Relaxed surfaces of VMn4H5 (I4/m)

Miller indices refer to the conventional cell with roughly a = 6.1 Å, c = 3.9 Å. A slab's termination, or an adsorbate's site, needn't be the most stable one. Unless it was free, the lattice is the bulk crystal's, which may come from another functional.

A (310) slab (30 H, 24 Mn and 6 V atoms, net moment 66 μB), relaxed in r2SCAN:
60
Lattice="3.8788 0 0 1.9394 9.8865 0 0 0 24.6881" pbc="T T F"
H 1.939 9.504 6.499
H 1.939 2.152 6.61
H 3.879 3.975 6.583
H 1.939 5.85 6.703
V 1.939 3.968 7.229
Mn 1.939 0.037 7.323
Mn 3.879 2.19 7.337
Mn 3.879 5.833 7.365
Mn 1.939 7.92 7.409
H 3.879 7.87 7.367
V 3.879 0.009 9.283
Mn 1.939 2.004 9.321
H 3.879 2.169 9.296
H 3.879 5.849 9.31
Mn 3.879 7.9 9.304
H 1.939 0.044 9.37
Mn 3.879 3.992 9.449
Mn 1.939 5.893 9.399
H 1.939 7.74 9.472
H 1.939 4.032 9.607
Mn 1.939 0.011 11.33
Mn 3.879 1.936 11.338
H 1.939 1.951 11.273
Mn 1.939 7.921 11.328
H 3.879 8.019 11.303
H 3.879 3.833 11.41
Mn 1.939 3.941 11.391
H 1.939 5.939 11.388
V 3.879 5.951 11.38
H 3.879 0.032 11.501
H 1.939 7.877 13.187
V 1.939 1.958 13.308
H 3.879 1.97 13.3
Mn 3.879 3.968 13.297
H 1.939 4.076 13.278
Mn 1.939 5.974 13.35
H 3.879 5.958 13.415
Mn 3.879 7.898 13.358
H 3.879 9.777 13.385
Mn 1.939 9.875 13.36
H 3.879 3.877 15.081
H 3.879 0.169 15.216
Mn 1.939 3.918 15.239
Mn 3.879 2.016 15.289
H 3.879 7.865 15.318
Mn 1.939 0.009 15.384
H 1.939 2.06 15.378
H 1.939 5.74 15.392
Mn 3.879 5.905 15.367
V 1.939 7.9 15.405
H 1.939 0.039 17.321
Mn 1.939 2.076 17.323
Mn 1.939 9.876 17.279
Mn 1.939 5.72 17.351
Mn 3.879 7.872 17.365
V 3.879 3.941 17.459
H 3.879 2.059 17.985
H 1.939 3.934 18.105
H 3.879 5.757 18.079
H 1.939 8.292 18.189

A (001) slab (30 H, 24 Mn and 6 V atoms, net moment 67.1 μB), relaxed in r2SCAN:
60
Lattice="6.2528 0 0 0 6.2528 0 0 0 24.2569" pbc="T T F"
H 4.54 0.413 6.484
H 0.413 1.713 6.484
H 5.84 4.54 6.484
H 1.713 5.84 6.484
H 3.126 3.126 6.659
V 0 0 7.154
Mn 2.423 1.234 7.225
Mn 5.019 2.423 7.225
Mn 1.234 3.83 7.225
Mn 3.83 5.019 7.225
H 0 0 9.209
Mn 4.369 0.651 9.233
H 2.401 1.148 9.216
Mn 0.651 1.884 9.233
H 5.105 2.401 9.216
V 3.126 3.126 9.152
H 1.148 3.852 9.216
Mn 5.602 4.369 9.233
H 3.852 5.105 9.216
Mn 1.884 5.602 9.233
V 0 0 11.144
H 4.264 0.701 11.174
Mn 2.485 1.27 11.164
H 0.701 1.989 11.174
Mn 4.983 2.485 11.164
H 3.126 3.126 11.172
Mn 1.27 3.768 11.164
H 5.552 4.264 11.174
Mn 3.768 4.983 11.164
H 1.989 5.552 11.174
H 0 0 13.085
Mn 4.396 0.642 13.093
H 2.425 1.138 13.083
Mn 0.642 1.857 13.093
H 5.115 2.425 13.083
V 3.126 3.126 13.113
H 1.138 3.828 13.083
Mn 5.611 4.396 13.093
H 3.828 5.115 13.083
Mn 1.857 5.611 13.093
H 4.274 0.726 15.041
Mn 2.475 1.242 15.024
H 0.726 1.979 15.041
Mn 5.01 2.475 15.024
H 3.126 3.126 15.047
Mn 1.242 3.777 15.024
H 5.527 4.274 15.041
Mn 3.777 5.01 15.024
H 1.979 5.527 15.041
V 0 0 15.105
Mn 4.36 0.703 17.032
Mn 0.703 1.893 17.032
Mn 5.55 4.36 17.032
Mn 1.893 5.55 17.032
V 3.126 3.126 17.103
H 0 0 17.598
H 2.714 1.414 17.773
H 4.839 2.714 17.773
H 1.414 3.539 17.773
H 3.539 4.839 17.773

A (121) slab (25 H, 20 Mn and 5 V atoms, net moment 54.6 μB), relaxed in r2SCAN with the first 15 atoms held:
50
Lattice="4.828 0 0 -2.4909 6.9237 0 0 0 26.09" pbc="T T F"
H 4.783 0.032 11.817
H 2.337 4.1 11.911
H 0.024 5.455 11.866
H 2.382 1.245 12.005
H -0.178 2.745 11.955
Mn 0.765 1.315 13.031
Mn 0.706 4.098 13.034
V -1.712 5.467 13.045
Mn 3.13 2.695 13.059
Mn 0.698 6.836 13.056
H 4.073 1.265 14.135
H 1.513 2.766 14.085
H 1.38 5.479 14.224
H -0.933 6.834 14.179
H -0.888 3.978 14.273
H 4.024 1.406 7.438
H -0.912 6.834 7.462
V 4.811 0.025 8.449
Mn -0.007 2.744 8.446
Mn 2.333 4.197 8.401
Mn 2.439 1.336 8.478
Mn -0.161 5.596 8.518
H 0.671 4.252 9.42
H 0.816 1.409 9.531
H 3.326 2.654 9.62
H -1.7 5.514 9.707
H 0.64 6.904 9.677
V 1.561 2.732 10.745
Mn 1.532 5.496 10.74
Mn 3.973 1.38 10.792
Mn -0.871 4.101 10.756
Mn -0.913 6.902 10.819
V 2.33 1.28 15.32
Mn -0.065 2.638 15.307
Mn 2.318 4.049 15.293
Mn -0.14 5.435 15.315
Mn 2.249 6.834 15.35
H 0.748 4.007 16.426
H -1.738 5.44 16.41
H 0.621 1.31 16.528
H 3.109 2.675 16.553
H 0.69 6.754 16.588
Mn 1.489 2.661 17.614
Mn 1.457 5.367 17.623
Mn -0.925 6.758 17.611
Mn 3.898 1.308 17.652
V -0.924 4.015 17.671
H 2.323 4.051 18.608
H -0.204 5.409 18.634
H -0.142 2.645 18.651

A (110) slab (30 H, 24 Mn and 6 V atoms, net moment 64.3 μB), relaxed in r2SCAN:
60
Lattice="4.828 0 0 1.7118 7.1042 0 0 0 27.1948" pbc="T T F"
H 1.447 0.733 6.928
H 4.719 4.284 6.931
Mn 5 2.234 7.345
H 3.156 2.501 7.334
Mn 3.435 5.783 7.345
H 1.592 6.058 7.34
Mn 2.471 1.153 8.292
Mn 5.738 4.71 8.295
V 4.733 0.007 8.936
V 3.171 3.555 8.928
H 3.994 1.76 9.262
H 2.43 5.31 9.27
H 1.693 0.797 10.007
Mn 0.792 2.516 9.986
H 4.968 4.353 10.011
Mn 4.057 6.068 9.987
Mn 3.184 1.44 10.908
Mn 1.622 4.998 10.912
H 2.38 3.211 11.078
H 5.657 6.753 11.08
Mn 0.725 0.363 11.74
H 4.774 2.155 11.665
Mn 3.991 3.915 11.741
H 3.206 5.709 11.656
H 2.235 1.022 12.644
H 5.523 4.59 12.619
Mn 1.564 2.845 12.672
Mn 4.841 6.406 12.684
V 3.971 1.786 13.538
H 3.189 3.558 13.537
V 2.422 5.34 13.548
H 4.775 0.023 13.56
Mn 1.544 0.721 14.419
H 0.897 2.543 14.432
Mn 4.829 4.275 14.401
H 4.132 6.109 14.476
Mn 2.397 3.194 15.327
H 3.087 1.42 15.422
H 1.67 5.015 15.443
Mn 5.664 6.795 15.387
H 0.729 0.38 16.016
H 3.989 3.915 15.979
Mn 4.731 2.176 16.213
Mn 3.241 5.65 16.211
Mn 2.164 1.06 17.106
H 1.419 2.834 17.102
Mn 5.702 4.632 17.057
H 4.682 6.287 17.161
H 2.693 5.189 17.957
V 3.168 3.34 18.111
V 4.676 0.419 18.225
Mn 4.172 5.666 18.853
Mn 5.483 2.879 19.026
H 3.955 1.981 19.255
Mn 1.791 5.252 19.694
H 5.389 6.738 19.707
Mn 2.374 1.064 19.791
H 5.002 4.445 19.89
H 3.258 6.167 20.231
H 1.311 2.26 20.517
